Relaxed structures from a DFT study of the L12 Al3Sc(111) / 3.5 C atoms per nm² / L12 Al3Sc(111) junction

They can include metastable forms and reference structures, such as a clean host or a free molecule. Learned potentials proposed many of the starting structures, and made any amorphous part.

The stack (Al90C3Sc30), relaxed in r2SCAN under constraints:
123
Lattice="10.0101 0 0 -5.005 8.669 0 0 0 35" pbc="T T F"
Al 1.668 0 6.5
Sc 6.673 0 6.5
Al -0.834 1.445 6.5
Al 4.171 1.445 6.5
Sc 1.668 2.89 6.5
Al 6.673 2.89 6.5
Al -0.834 4.335 6.5
Al 4.171 4.335 6.5
Sc -3.337 5.779 6.5
Al 1.668 5.779 6.5
Al -0.834 7.224 6.5
Al 4.171 7.224 6.5
Sc 3.337 0 8.859
Al 8.342 0 8.859
Al 0.834 1.445 8.859
Al 5.839 1.445 8.859
Sc -1.668 2.89 8.859
Al 3.337 2.89 8.859
Al 0.834 4.335 8.859
Al 5.839 4.335 8.859
Al -1.668 5.779 8.859
Sc 3.337 5.779 8.859
Al -4.171 7.224 8.859
Al 0.834 7.224 8.859
Al 5.007 0.007 11.228
Al 2.504 1.444 11.227
Al 7.509 1.442 11.227
Al 0.001 2.883 11.226
Sc 5.001 2.899 11.24
Al -2.497 4.336 11.23
Al 2.501 4.343 11.232
Sc 0 5.781 11.243
Al 5.003 5.779 11.238
Al -2.497 7.225 11.231
Al 2.503 7.216 11.236
Sc 5.003 8.657 11.241
Sc 6.673 0.006 13.624
Al 9.189 1.398 13.578
Al 4.175 1.484 13.58
Sc 1.652 2.884 13.617
Al 6.69 2.888 13.561
Al -0.815 4.335 13.589
Al 4.163 4.334 13.615
Sc -3.319 5.781 13.631
Al 1.67 5.782 13.617
Al -0.813 7.233 13.594
Al 4.175 7.226 13.626
Al -3.327 8.665 13.569
Sc -1.595 2.86 15.933
Al 3.269 2.917 15.939
Al -1.635 5.784 15.943
Sc 3.402 0.033 15.957
Al 0.833 1.408 15.986
Al 5.846 1.475 15.966
Al 5.82 4.331 15.963
Al 0.829 4.36 16.006
Sc 3.326 5.772 16.038
Al 0.841 7.21 16.009
Al 5.828 7.193 16.018
Al 3.297 8.628 15.981
C 6.619 2.923 17.162
C -3.403 8.638 17.184
Sc 9.84 0.028 18.447
Al 2.37 1.418 18.387
Al 7.404 1.485 18.36
Sc 4.788 2.835 18.37
Al -0.081 2.941 18.428
Al 2.347 4.374 18.376
Al 7.358 4.358 18.406
Sc -0.127 5.793 18.378
Al 2.376 7.215 18.411
Al -2.564 7.263 18.398
Al -0.064 8.64 18.41
Al 4.875 5.79 18.465
C 5.717 4.375 19.634
Al 1.56 0.095 20.836
Sc 6.579 0.089 20.765
Al 4.048 1.441 20.822
Al 9.06 1.567 20.783
Sc 1.587 2.94 20.763
Al 6.551 2.972 20.82
Al -0.896 4.408 20.8
Al 4.064 4.38 20.805
Al 1.578 5.844 20.762
Al -0.9 7.305 20.793
Al 4.037 7.331 20.832
Sc -3.413 5.931 20.873
Sc 3.254 5.859 23.149
Sc 3.238 0.052 23.165
Al 8.234 0.1 23.174
Al 0.739 1.529 23.18
Al 5.725 1.534 23.173
Al 3.263 2.949 23.176
Sc 8.248 2.987 23.151
Al 0.762 4.415 23.168
Al 5.74 4.413 23.225
Al -1.731 5.86 23.207
Al 0.746 7.295 23.175
Al 5.731 7.329 23.216
Al 4.915 0.079 25.555
Sc 9.92 0.079 25.555
Al 2.412 1.524 25.555
Al 7.418 1.524 25.555
Al -0.09 2.969 25.555
Sc 4.915 2.969 25.555
Al 2.412 4.414 25.555
Al 7.418 4.414 25.555
Sc -0.09 5.859 25.555
Al 4.915 5.859 25.555
Al -2.593 7.304 25.555
Al 2.412 7.304 25.555
Al 1.578 0.079 27.915
Sc 6.583 0.079 27.915
Al 4.081 1.524 27.915
Al 9.086 1.524 27.915
Sc 1.578 2.969 27.915
Al 6.583 2.969 27.915
Al -0.924 4.414 27.915
Al 4.081 4.414 27.915
Al 1.578 5.859 27.915
Sc 6.583 5.859 27.915
Al -0.924 7.304 27.915
Al 4.081 7.304 27.915

The stack (Al90C3Sc30), relaxed in r2SCAN under constraints:
123
Lattice="10.0101 0 0 -5.005 8.669 0 0 0 35" pbc="T T F"
Al 1.668 0 6.5
Sc 6.673 0 6.5
Al -0.834 1.445 6.5
Al 4.171 1.445 6.5
Sc 1.668 2.89 6.5
Al 6.673 2.89 6.5
Al -0.834 4.335 6.5
Al 4.171 4.335 6.5
Sc -3.337 5.779 6.5
Al 1.668 5.779 6.5
Al -0.834 7.224 6.5
Al 4.171 7.224 6.5
Sc 3.337 0 8.859
Al 8.342 0 8.859
Al 0.834 1.445 8.859
Al 5.839 1.445 8.859
Sc -1.668 2.89 8.859
Al 3.337 2.89 8.859
Al 0.834 4.335 8.859
Al 5.839 4.335 8.859
Al -1.668 5.779 8.859
Sc 3.337 5.779 8.859
Al -4.171 7.224 8.859
Al 0.834 7.224 8.859
Al 5.008 0.003 11.224
Al 2.499 1.446 11.228
Al 7.505 1.453 11.234
Al 0.003 2.883 11.235
Sc 5.007 2.902 11.238
Al -2.495 4.339 11.23
Al 2.511 4.337 11.24
Sc 0.013 5.772 11.238
Al 5.001 5.781 11.239
Al -2.499 7.22 11.228
Al 2.505 7.216 11.242
Sc 4.995 8.662 11.242
Al -0.815 7.216 13.535
Sc 6.658 0.014 13.631
Al 9.166 1.433 13.582
Al 4.175 1.475 13.556
Sc 1.665 2.857 13.649
Al 6.669 2.919 13.587
Al -0.8 4.345 13.587
Al 4.173 4.356 13.628
Sc -3.314 5.789 13.645
Al 1.669 5.767 13.627
Al 4.173 7.245 13.633
Al -3.365 8.658 13.555
Sc 3.389 0.033 15.875
Al 5.824 1.51 15.929
Al 3.353 2.919 15.978
Sc 8.299 2.957 15.954
Al 0.879 4.276 15.995
Al 5.819 4.353 16.035
Al -1.603 5.779 15.975
Sc 3.341 5.771 16.04
Al 0.882 7.17 15.993
Al 5.837 7.197 16.006
Al 3.287 8.645 16.001
Al 0.765 1.374 16.054
C 9.068 1.373 17.227
C -0.748 7.177 17.172
C -3.347 8.609 17.199
Al -2.455 7.175 18.345
Al 2.483 1.352 18.392
Al 7.438 1.38 18.405
Al -0.087 2.771 18.424
Sc 4.979 2.779 18.358
Al 2.501 4.197 18.364
Al 7.441 4.274 18.403
Sc 0.021 5.592 18.445
Al 4.967 5.631 18.421
Al 0.028 8.574 18.397
Al 2.496 7.04 18.47
Sc 4.932 8.517 18.524
Al 4.147 1.305 20.766
Sc 1.624 2.761 20.754
Al 6.651 2.784 20.772
Al -0.89 4.205 20.812
Al 4.147 4.194 20.771
Al 1.651 5.631 20.812
Sc 6.655 5.693 20.75
Al -0.846 7.117 20.816
Al 4.145 7.075 20.843
Sc 1.662 8.536 20.768
Al -3.33 8.561 20.844
Al 9.135 1.335 20.864
Al 0.809 1.331 23.171
Al 5.814 1.334 23.157
Al 3.319 2.769 23.16
Sc 8.306 2.779 23.161
Al 0.805 4.211 23.169
Al 5.809 4.214 23.16
Sc 3.313 5.649 23.161
Al -1.693 5.667 23.164
Al 0.815 7.098 23.165
Al 5.82 7.105 23.171
Al 3.312 8.547 23.175
Sc -1.68 8.558 23.157
Al 2.48 1.327 25.54
Al 7.485 1.327 25.54
Al -0.022 2.772 25.54
Sc 4.983 2.772 25.54
Al 2.48 4.217 25.54
Al 7.485 4.217 25.54
Sc -0.022 5.662 25.54
Al 4.983 5.662 25.54
Al -2.525 7.107 25.54
Al 2.48 7.107 25.54
Al -0.022 8.552 25.54
Sc 4.983 8.552 25.54
Al 4.149 1.327 27.9
Al 9.154 1.327 27.9
Sc 1.646 2.772 27.9
Al 6.651 2.772 27.9
Al -0.856 4.217 27.9
Al 4.149 4.217 27.9
Al 1.646 5.662 27.9
Sc 6.651 5.662 27.9
Al -0.856 7.107 27.9
Al 4.149 7.107 27.9
Al -3.359 8.552 27.9
Sc 1.646 8.552 27.9

The stack (Al90C3Sc30), relaxed in r2SCAN under constraints:
123
Lattice="10.0101 0 0 -5.005 8.669 0 0 0 35" pbc="T T F"
Al 1.668 0 6.5
Sc 6.673 0 6.5
Al -0.834 1.445 6.5
Al 4.171 1.445 6.5
Sc 1.668 2.89 6.5
Al 6.673 2.89 6.5
Al -0.834 4.335 6.5
Al 4.171 4.335 6.5
Sc -3.337 5.779 6.5
Al 1.668 5.779 6.5
Al -0.834 7.224 6.5
Al 4.171 7.224 6.5
Sc 3.337 0 8.859
Al 8.342 0 8.859
Al 0.834 1.445 8.859
Al 5.839 1.445 8.859
Sc -1.668 2.89 8.859
Al 3.337 2.89 8.859
Al 0.834 4.335 8.859
Al 5.839 4.335 8.859
Al -1.668 5.779 8.859
Sc 3.337 5.779 8.859
Al -4.171 7.224 8.859
Al 0.834 7.224 8.859
Al 2.504 1.442 11.234
Al 7.511 1.449 11.232
Al -0.003 2.889 11.232
Sc 5.006 2.886 11.243
Al -2.501 4.332 11.234
Al 2.506 4.338 11.232
Sc 0.001 5.775 11.243
Al 5.002 5.778 11.232
Al -2.499 7.228 11.232
Al 2.504 7.222 11.234
Sc -5.004 8.665 11.243
Al -0.003 8.668 11.232
Al -0.84 1.457 13.573
Al 4.184 1.463 13.595
Sc 1.671 2.888 13.636
Al 6.652 2.889 13.595
Al 4.165 4.347 13.573
Al -0.821 4.353 13.595
Sc -3.334 5.778 13.636
Al 1.647 5.778 13.595
Al -0.84 7.236 13.573
Al 4.184 7.242 13.595
Al -3.358 8.668 13.595
Sc 1.671 8.667 13.636
Al 8.372 0.003 15.996
Sc 3.31 0.052 15.983
Al 0.821 1.422 15.997
Al 5.853 1.427 15.954
Sc -1.695 2.942 15.983
Al 3.367 2.893 15.996
Al 0.847 4.316 15.954
Al 5.826 4.312 15.997
Al -1.638 5.783 15.996
Sc 3.31 5.832 15.983
Al -4.158 7.206 15.954
Al 0.821 7.201 15.997
C -0.793 1.38 17.21
C 4.212 4.27 17.21
C -0.793 7.16 17.21
Al 7.603 1.338 18.424
Sc 5.114 2.708 18.439
Al 0.052 2.757 18.425
Al 2.598 4.228 18.424
Sc 0.109 5.598 18.439
Al 5.057 5.647 18.425
Al -2.407 7.118 18.424
Sc -4.896 8.487 18.439
Al 0.052 8.536 18.425
Al 2.571 1.334 18.467
Al -2.434 4.223 18.467
Al 2.571 7.113 18.467
Al -0.746 1.304 20.849
Al 4.24 1.298 20.826
Sc 1.747 2.763 20.785
Al 6.776 2.762 20.826
Al -0.765 4.188 20.826
Al 4.259 4.194 20.849
Sc -3.258 5.652 20.785
Al 1.771 5.652 20.827
Al -0.746 7.083 20.849
Al 4.24 7.077 20.826
Al -3.234 8.541 20.827
Sc 1.747 8.542 20.785
Al 0.911 1.313 23.19
Al 5.918 1.32 23.188
Sc -1.589 2.766 23.178
Al 3.421 2.763 23.189
Al 0.913 4.209 23.188
Al 5.917 4.203 23.19
Al -1.585 5.653 23.189
Sc 3.416 5.656 23.178
Al -4.092 7.099 23.188
Al 0.911 7.093 23.19
Sc -1.589 8.545 23.178
Al 3.421 8.542 23.189
Al 2.582 1.319 25.563
Al 7.587 1.319 25.563
Al 0.08 2.764 25.563
Sc 5.085 2.764 25.563
Al -2.423 4.208 25.563
Al 2.582 4.208 25.563
Sc 0.08 5.653 25.563
Al 5.085 5.653 25.563
Al -2.423 7.098 25.563
Al 2.582 7.098 25.563
Sc -4.925 8.543 25.563
Al 0.08 8.543 25.563
Al -0.754 1.319 27.922
Al 4.251 1.319 27.922
Sc 1.748 2.764 27.922
Al 6.753 2.764 27.922
Al -0.754 4.208 27.922
Al 4.251 4.208 27.922
Sc -3.257 5.653 27.922
Al 1.748 5.653 27.922
Al -0.754 7.098 27.922
Al 4.251 7.098 27.922
Al -3.257 8.543 27.922
Sc 1.748 8.543 27.922

The stack (Al90C3Sc30), relaxed in r2SCAN under constraints:
123
Lattice="10.0101 0 0 -5.005 8.669 0 0 0 35" pbc="T T F"
Al 1.668 0 6.5
Sc 6.673 0 6.5
Al -0.834 1.445 6.5
Al 4.171 1.445 6.5
Sc 1.668 2.89 6.5
Al 6.673 2.89 6.5
Al -0.834 4.335 6.5
Al 4.171 4.335 6.5
Sc -3.337 5.779 6.5
Al 1.668 5.779 6.5
Al -0.834 7.224 6.5
Al 4.171 7.224 6.5
Sc 3.337 0 8.859
Al 8.342 0 8.859
Al 0.834 1.445 8.859
Al 5.839 1.445 8.859
Sc -1.668 2.89 8.859
Al 3.337 2.89 8.859
Al 0.834 4.335 8.859
Al 5.839 4.335 8.859
Al -1.668 5.779 8.859
Sc 3.337 5.779 8.859
Al -4.171 7.224 8.859
Al 0.834 7.224 8.859
Al 2.508 1.432 11.191
Al -0.033 2.885 11.19
Al 7.507 4.326 11.22
Al 2.517 4.364 11.184
Al 5.013 5.794 11.232
Al -2.476 7.234 11.225
Al 2.502 7.234 11.242
Al -0.017 8.655 11.25
Sc 0.01 0.006 11.273
Al 7.483 1.436 11.251
Sc 4.985 2.89 11.283
Sc 0.005 5.76 11.268
Sc 1.656 2.94 13.482
Al 1.698 0 13.601
Al 9.139 1.428 13.599
Al 6.669 2.89 13.606
Al -0.841 4.312 13.618
Al 4.199 4.371 13.606
Sc -3.295 5.781 13.582
Al 1.684 5.795 13.577
Al -0.814 7.189 13.625
Al 4.188 7.228 13.642
Al 4.142 1.44 13.663
Sc 1.647 8.659 13.686
C 2.443 1.435 14.842
Al 3.451 8.629 15.944
Al 0.823 1.325 16.013
Al 5.801 1.532 16.045
Al 3.389 2.834 15.992
Sc 8.298 2.853 15.968
Al 0.796 4.3 16.005
Al 5.816 4.334 15.975
Al -1.589 5.726 15.985
Sc 3.265 5.733 15.973
Al 0.791 7.073 16.035
Al 5.844 7.159 16.02
Sc -1.6 8.576 16.092
C 0.113 2.788 17.202
C 5.056 5.748 17.246
Sc 1.751 8.632 18.338
Al -0.752 1.403 18.413
Al 4.266 1.405 18.4
Al 6.741 2.823 18.432
Al -0.726 4.247 18.394
Al 4.26 4.338 18.446
Al 1.723 5.765 18.444
Al -0.722 7.174 18.424
Al 4.247 7.195 18.406
Sc 1.819 2.88 18.539
Sc -3.18 5.714 18.504
Al -3.191 8.619 18.483
Al 7.595 1.4 20.784
Sc 5.089 2.856 20.768
Al -2.404 4.249 20.841
Sc 0.081 5.715 20.779
Al -2.39 7.174 20.844
Al 2.591 7.179 20.785
Sc -4.897 8.623 20.771
Al 0.101 8.623 20.794
Al 2.615 1.397 20.85
Al 0.094 2.837 20.852
Al 2.605 4.339 20.857
Al 5.101 5.742 20.858
Al 0.929 1.399 23.186
Al 5.93 1.391 23.176
Sc -1.583 2.834 23.172
Al 3.431 2.851 23.189
Al 0.923 4.291 23.192
Al 5.928 4.289 23.188
Al -1.578 5.728 23.19
Sc 3.421 5.748 23.18
Al -4.077 7.178 23.186
Al 0.924 7.189 23.178
Sc -1.575 8.623 23.181
Al 3.424 8.625 23.176
Al -0.747 1.401 25.558
Al 4.258 1.401 25.558
Sc 1.756 2.845 25.558
Al 6.761 2.845 25.558
Al -0.747 4.29 25.558
Al 4.258 4.29 25.558
Sc -3.25 5.735 25.558
Al 1.756 5.735 25.558
Al -0.747 7.18 25.558
Al 4.258 7.18 25.558
Al -3.25 8.625 25.558
Sc 1.756 8.625 25.558
Al 2.59 1.401 27.917
Al 7.595 1.401 27.917
Al 0.087 2.845 27.917
Sc 5.092 2.845 27.917
Al -2.415 4.29 27.917
Al 2.59 4.29 27.917
Sc 0.087 5.735 27.917
Al 5.092 5.735 27.917
Al -2.415 7.18 27.917
Al 2.59 7.18 27.917
Sc -4.918 8.625 27.917
Al 0.087 8.625 27.917

The stack (Al90C3Sc30), relaxed in r2SCAN under constraints:
123
Lattice="10.0101 0 0 -5.005 8.669 0 0 0 35" pbc="T T F"
Al 1.668 0 6.5
Sc 6.673 0 6.5
Al -0.834 1.445 6.5
Al 4.171 1.445 6.5
Sc 1.668 2.89 6.5
Al 6.673 2.89 6.5
Al -0.834 4.335 6.5
Al 4.171 4.335 6.5
Sc -3.337 5.779 6.5
Al 1.668 5.779 6.5
Al -0.834 7.224 6.5
Al 4.171 7.224 6.5
Sc 3.337 0 8.859
Al 8.342 0 8.859
Al 0.834 1.445 8.859
Al 5.839 1.445 8.859
Sc -1.668 2.89 8.859
Al 3.337 2.89 8.859
Al 0.834 4.335 8.859
Al 5.839 4.335 8.859
Al -1.668 5.779 8.859
Sc 3.337 5.779 8.859
Al -4.171 7.224 8.859
Al 0.834 7.224 8.859
Al 4.998 0 11.228
Al 2.503 1.445 11.22
Al 7.508 1.445 11.22
Al -0.008 2.89 11.228
Al -2.502 4.335 11.22
Al 2.503 4.334 11.22
Al 4.998 5.779 11.228
Al -2.502 7.224 11.22
Al 2.503 7.224 11.22
Sc 10.006 0 11.262
Sc 5.001 2.89 11.262
Sc -0.004 5.779 11.262
Al 1.677 0 13.563
Sc 6.692 0 13.579
Al 4.175 1.438 13.621
Al -0.83 1.452 13.621
Sc 1.687 2.89 13.579
Al 6.682 2.89 13.563
Al -0.83 4.327 13.621
Al 4.175 4.342 13.621
Sc -3.318 5.779 13.579
Al 1.677 5.779 13.563
Al -0.83 7.231 13.621
Al 4.175 7.217 13.621
Sc 3.222 0 15.987
Al 8.367 0 15.966
Al 5.766 1.429 16.001
Al 0.761 1.46 16.001
Al 3.361 2.89 15.966
Sc 8.227 2.89 15.987
Al 0.761 4.319 16.001
Al 5.767 4.35 16.001
Al -1.644 5.779 15.966
Sc 3.222 5.779 15.987
Al 0.761 7.239 16.001
Al 5.767 7.209 16.001
C 5.012 0 17.247
C 0.007 2.89 17.247
C 5.012 5.779 17.247
Al 4.221 1.432 18.43
Al -0.784 1.457 18.43
Al -0.784 4.322 18.43
Al 4.221 4.346 18.43
Al -0.784 7.236 18.43
Al 4.221 7.212 18.43
Al 1.713 0 18.485
Sc 6.784 0 18.499
Sc 1.779 2.89 18.499
Al 6.718 2.89 18.485
Sc -3.226 5.779 18.499
Al 1.713 5.779 18.485
Sc 0.051 0 20.793
Sc 5.056 2.89 20.793
Sc 0.051 5.779 20.793
Al 5.068 0 20.878
Al 2.569 1.42 20.859
Al 7.574 1.47 20.858
Al 0.063 2.89 20.878
Al -2.436 4.31 20.858
Al 2.569 4.359 20.858
Al 5.069 5.779 20.878
Al -2.436 7.249 20.858
Al 2.569 7.199 20.858
Sc 3.385 0 23.212
Al 8.392 0 23.215
Al 0.886 1.448 23.216
Al 5.891 1.441 23.216
Sc -1.62 2.89 23.212
Al 3.387 2.89 23.215
Al 0.886 4.331 23.216
Al 5.891 4.338 23.216
Al -1.618 5.779 23.215
Sc 3.385 5.779 23.212
Al -4.119 7.22 23.216
Al 0.886 7.228 23.216
Al 1.716 0 25.591
Sc 6.721 0 25.591
Al -0.786 1.445 25.591
Al 4.219 1.445 25.591
Sc 1.716 2.89 25.591
Al 6.721 2.89 25.591
Al -0.786 4.335 25.591
Al 4.219 4.335 25.591
Sc -3.289 5.779 25.591
Al 1.716 5.779 25.591
Al -0.786 7.224 25.591
Al 4.219 7.224 25.591
Sc 0.048 0 27.95
Al 5.053 0 27.95
Al 2.55 1.445 27.95
Al 7.555 1.445 27.95
Al 0.048 2.89 27.95
Sc 5.053 2.89 27.95
Al -2.455 4.335 27.95
Al 2.55 4.335 27.95
Sc 0.048 5.779 27.95
Al 5.053 5.779 27.95
Al -2.455 7.224 27.95
Al 2.55 7.224 27.95

The stack (Al90C3Sc30), relaxed in r2SCAN under constraints:
123
Lattice="10.0101 0 0 -5.005 8.669 0 0 0 35" pbc="T T F"
Al 1.668 0 6.5
Sc 6.673 0 6.5
Al -0.834 1.445 6.5
Al 4.171 1.445 6.5
Sc 1.668 2.89 6.5
Al 6.673 2.89 6.5
Al -0.834 4.335 6.5
Al 4.171 4.335 6.5
Sc -3.337 5.779 6.5
Al 1.668 5.779 6.5
Al -0.834 7.224 6.5
Al 4.171 7.224 6.5
Sc 3.337 0 8.859
Al 8.342 0 8.859
Al 0.834 1.445 8.859
Al 5.839 1.445 8.859
Sc -1.668 2.89 8.859
Al 3.337 2.89 8.859
Al 0.834 4.335 8.859
Al 5.839 4.335 8.859
Al -1.668 5.779 8.859
Sc 3.337 5.779 8.859
Al -4.171 7.224 8.859
Al 0.834 7.224 8.859
Sc 0.001 0.003 11.237
Al 5.004 0.002 11.234
Al 2.507 1.443 11.234
Al 7.51 1.447 11.237
Al -0.001 2.892 11.234
Sc 5.007 2.892 11.237
Al -2.498 4.333 11.234
Al 2.505 4.337 11.237
Sc 0.001 5.782 11.237
Al 5.004 5.781 11.234
Al -2.5 7.227 11.237
Al 2.507 7.223 11.234
Al 1.642 0.002 13.59
Al -0.816 1.422 13.59
Al 4.167 1.436 13.569
Al 6.647 2.892 13.59
Al -0.838 4.326 13.569
Al 4.189 4.312 13.59
Al 1.642 5.782 13.59
Al -0.816 7.202 13.59
Al 4.167 7.216 13.569
Sc 6.679 0.004 13.658
Sc 1.674 2.894 13.658
Sc -3.331 5.784 13.658
Sc 8.32 2.843 15.949
Sc 3.315 5.733 15.949
Sc -1.69 8.622 15.949
Al 0.844 1.454 15.964
Al 5.836 1.456 16.021
Al 3.354 2.888 16.02
Al 0.831 4.346 16.021
Al 5.849 4.344 15.964
Al -1.651 5.778 16.02
Al -4.174 7.236 16.021
Al 0.844 7.234 15.964
Al 3.354 8.668 16.02
C 4.2 1.487 17.202
C -0.805 4.376 17.202
C 4.201 7.266 17.203
Al 2.586 1.552 18.449
Al -2.419 4.442 18.449
Al 2.586 7.331 18.449
Sc 0.091 0.149 18.464
Al 5.062 0.121 18.45
Al 7.529 1.473 18.486
Al 0.057 3.01 18.45
Sc 5.096 3.038 18.464
Al 2.524 4.362 18.486
Sc 0.091 5.928 18.464
Al 5.062 5.9 18.45
Al -2.481 7.252 18.486
Al 8.378 0.044 20.832
Al 5.864 1.496 20.831
Al 3.373 2.934 20.832
Al 0.858 4.386 20.831
Al -1.632 5.824 20.832
Al -4.147 7.276 20.831
Sc 3.361 0.036 20.874
Al 0.862 1.488 20.888
Sc -1.644 2.926 20.874
Al 5.867 4.378 20.888
Sc 3.361 5.816 20.874
Al 0.862 7.268 20.888
Al 1.699 0.05 23.235
Sc 6.705 0.053 23.192
Al -0.803 1.494 23.235
Al 4.206 1.502 23.225
Sc 1.7 2.942 23.192
Al 6.704 2.94 23.235
Al -0.799 4.391 23.225
Al 4.202 4.384 23.235
Sc -3.305 5.832 23.192
Al 1.699 5.829 23.235
Al -0.803 7.274 23.235
Al 4.206 7.281 23.225
Sc 0.028 0.046 25.596
Al 5.033 0.046 25.596
Al 2.531 1.491 25.596
Al 7.536 1.491 25.596
Al 0.028 2.936 25.596
Sc 5.033 2.936 25.596
Al -2.474 4.381 25.596
Al 2.531 4.381 25.596
Sc 0.028 5.826 25.596
Al 5.033 5.826 25.596
Al -2.474 7.27 25.596
Al 2.531 7.27 25.596
Sc 3.365 0.046 27.955
Al 8.37 0.046 27.955
Al 0.862 1.491 27.955
Al 5.867 1.491 27.955
Sc -1.64 2.936 27.955
Al 3.365 2.936 27.955
Al 0.862 4.381 27.955
Al 5.867 4.381 27.955
Al -1.64 5.826 27.955
Sc 3.365 5.826 27.955
Al -4.143 7.27 27.955
Al 0.862 7.27 27.955

The stack (Al90C3Sc30), relaxed in r2SCAN under constraints:
123
Lattice="10.0101 0 0 -5.005 8.669 0 0 0 35" pbc="T T F"
Al 1.668 0 6.5
Sc 6.673 0 6.5
Al -0.834 1.445 6.5
Al 4.171 1.445 6.5
Sc 1.668 2.89 6.5
Al 6.673 2.89 6.5
Al -0.834 4.335 6.5
Al 4.171 4.335 6.5
Sc -3.337 5.779 6.5
Al 1.668 5.779 6.5
Al -0.834 7.224 6.5
Al 4.171 7.224 6.5
Sc 3.337 0 8.859
Al 8.342 0 8.859
Al 0.834 1.445 8.859
Al 5.839 1.445 8.859
Sc -1.668 2.89 8.859
Al 3.337 2.89 8.859
Al 0.834 4.335 8.859
Al 5.839 4.335 8.859
Al -1.668 5.779 8.859
Sc 3.337 5.779 8.859
Al -4.171 7.224 8.859
Al 0.834 7.224 8.859
Sc 0 0.017 11.239
Al 2.509 1.449 11.234
Al 7.513 1.452 11.241
Al -0.005 2.891 11.246
Sc 5.014 2.884 11.237
Al 2.504 4.332 11.228
Al 7.506 4.325 11.243
Sc -0.015 5.766 11.235
Al 5.009 5.785 11.225
Al -2.503 7.228 11.232
Al 2.5 7.225 11.221
Al -0.001 8.661 11.231
Al 4.192 4.328 13.54
Al 1.65 5.773 13.528
Al 1.686 0.021 13.575
Al -0.829 1.449 13.649
Al 4.213 1.454 13.589
Al 6.667 2.88 13.647
Al -0.853 4.331 13.645
Sc 6.657 5.798 13.648
Al -0.827 7.182 13.587
Al 4.186 7.283 13.552
Sc 1.669 8.647 13.635
Sc 1.69 2.9 13.663
Sc 3.359 5.827 15.842
Sc -1.6 8.662 15.933
Al 8.32 0.039 15.983
Al 5.89 1.4 16.028
Al 3.388 2.89 15.987
Al 0.794 4.326 16.015
Al 5.873 4.325 16.037
Al -1.735 5.759 16.021
Al 0.82 7.222 16.014
Al -4.161 7.28 15.991
Al 0.842 1.487 16.061
Sc 8.33 2.885 16.106
C 4.205 4.311 17.147
C 1.61 5.769 17.146
C 1.646 0.019 17.189
Al 7.409 1.278 18.413
Al 2.444 1.424 18.435
Al 0.084 2.886 18.446
Al 2.526 4.363 18.359
Al 7.415 4.422 18.429
Al 4.954 5.711 18.436
Al 2.409 7.139 18.441
Al -2.621 7.221 18.404
Sc 5.024 2.794 18.465
Sc -0.132 5.769 18.456
Al 0.008 8.624 18.459
Sc 4.882 8.627 18.455
Sc 8.312 2.863 20.747
Al 0.819 1.421 20.796
Al 5.82 1.403 20.826
Al 3.327 2.871 20.809
Al 0.819 4.317 20.786
Al 5.803 4.314 20.803
Al -1.705 5.752 20.838
Al 0.805 7.177 20.812
Al 5.803 7.221 20.819
Sc -1.677 8.642 20.841
Al 3.314 8.641 20.848
Sc 3.32 5.763 20.868
Sc 1.649 2.872 23.145
Al 4.147 1.423 23.197
Al 9.15 1.43 23.175
Al 6.655 2.864 23.179
Al -0.861 4.306 23.17
Al 4.152 4.301 23.198
Al 1.632 5.754 23.197
Sc 6.64 5.761 23.16
Al -0.863 7.2 23.201
Al 4.146 7.205 23.207
Sc 1.64 8.637 23.168
Al -3.37 8.65 23.189
Al 2.478 1.423 25.556
Al 7.483 1.423 25.556
Al -0.025 2.867 25.556
Sc 4.98 2.867 25.556
Al 2.478 4.312 25.556
Al 7.483 4.312 25.556
Sc -0.025 5.757 25.556
Al 4.98 5.757 25.556
Al -2.527 7.202 25.556
Al 2.478 7.202 25.556
Al -0.025 8.647 25.556
Sc 4.98 8.647 25.556
Al 0.809 1.423 27.915
Al 5.815 1.423 27.915
Al 3.312 2.867 27.915
Sc 8.317 2.867 27.915
Al 0.809 4.312 27.915
Al 5.815 4.312 27.915
Al -1.693 5.757 27.915
Sc 3.312 5.757 27.915
Al 0.809 7.202 27.915
Al 5.815 7.202 27.915
Sc -1.693 8.647 27.915
Al 3.312 8.647 27.915
